Relaxed point defects in Fe8Pt (I4/mmm)

Each is one defect in a periodic cell, named by the atoms that it adds and removes. Nearby atoms may have rearranged, and its site needn't be the most stable one. Unless it was free, the lattice is the bulk crystal's, which may come from another functional.

One interstitial C atom (CFe64Pt8, net moment 179.1 μB), relaxed in r2SCAN with the lattice free:
73
Lattice="0 -8.8454 5.7873 8.69 0 5.7872 -8.69 0 5.7872" pbc="T T T"
Fe -0.005 -2.963 2.879
Fe -2.919 -0.002 2.872
Pt 0.003 -0.002 2.881
Fe 2.936 -0.002 2.915
Fe -1.42 -4.409 4.327
Fe 1.42 -4.44 4.327
Fe 4.345 -1.782 4.327
Fe -1.497 -1.511 4.327
Fe 1.485 -1.536 4.327
Fe -4.345 -1.447 4.327
C 4.345 -0.002 4.327
Fe 2.936 -0.002 5.74
Fe 5.754 -0.002 5.74
Fe -2.821 -5.891 5.793
Fe 0.004 -5.886 5.776
Fe -0.005 -2.963 5.776
Fe 2.821 -2.958 5.793
Fe -2.849 -2.898 5.777
Fe -5.771 -0.002 5.782
Fe -2.919 -0.002 5.782
Pt 0.003 -0.002 5.773
Fe -1.496 -7.337 7.215
Fe 1.495 -7.337 7.227
Pt -4.345 -4.425 7.221
Fe -1.409 -4.425 7.221
Fe 1.408 -4.425 7.221
Pt 4.345 -4.425 7.221
Fe -7.195 -1.512 7.227
Fe -4.345 -1.469 7.229
Fe -1.496 -1.512 7.227
Fe 1.495 -1.512 7.215
Fe 4.345 -1.469 7.213
Fe 7.194 -1.512 7.215
Fe 2.821 -5.891 8.649
Fe 5.869 -5.891 8.649
Fe -5.869 -2.958 8.649
Fe -2.821 -2.958 8.649
Fe -5.841 -5.951 8.664
Fe -2.849 -5.951 8.664
Fe -0.005 -5.886 8.666
Fe 0.004 -2.963 8.666
Fe 2.849 -2.898 8.664
Fe 5.841 -2.898 8.664
Fe -2.936 -0.002 8.702
Pt -0.004 -0.002 8.669
Fe 2.919 -0.002 8.659
Fe -4.345 -7.402 10.114
Fe -7.194 -7.338 10.114
Fe -1.497 -7.338 10.114
Fe 1.485 -7.313 10.114
Fe 7.204 -7.313 10.114
Fe 4.345 -7.067 10.114
Pt -4.345 -4.468 10.114
Fe -1.42 -4.44 10.114
Fe 1.42 -4.409 10.114
Pt 4.345 -4.381 10.114
Fe -1.486 -1.536 10.114
Fe 1.496 -1.511 10.114
Fe -5.841 -5.951 11.564
Fe -2.849 -5.951 11.564
Fe -0.005 -5.886 11.563
Fe 2.821 -5.891 11.58
Fe -2.821 -2.958 11.58
Fe 0.004 -2.963 11.563
Fe 2.849 -2.898 11.564
Pt -0.004 -0.002 11.56
Fe -4.345 -7.38 13.016
Fe 4.345 -7.38 13
Fe -1.496 -7.337 13.014
Fe 1.495 -7.337 13.002
Fe -1.409 -4.425 13.008
Fe 1.408 -4.425 13.008
Fe 0.004 -5.886 14.453
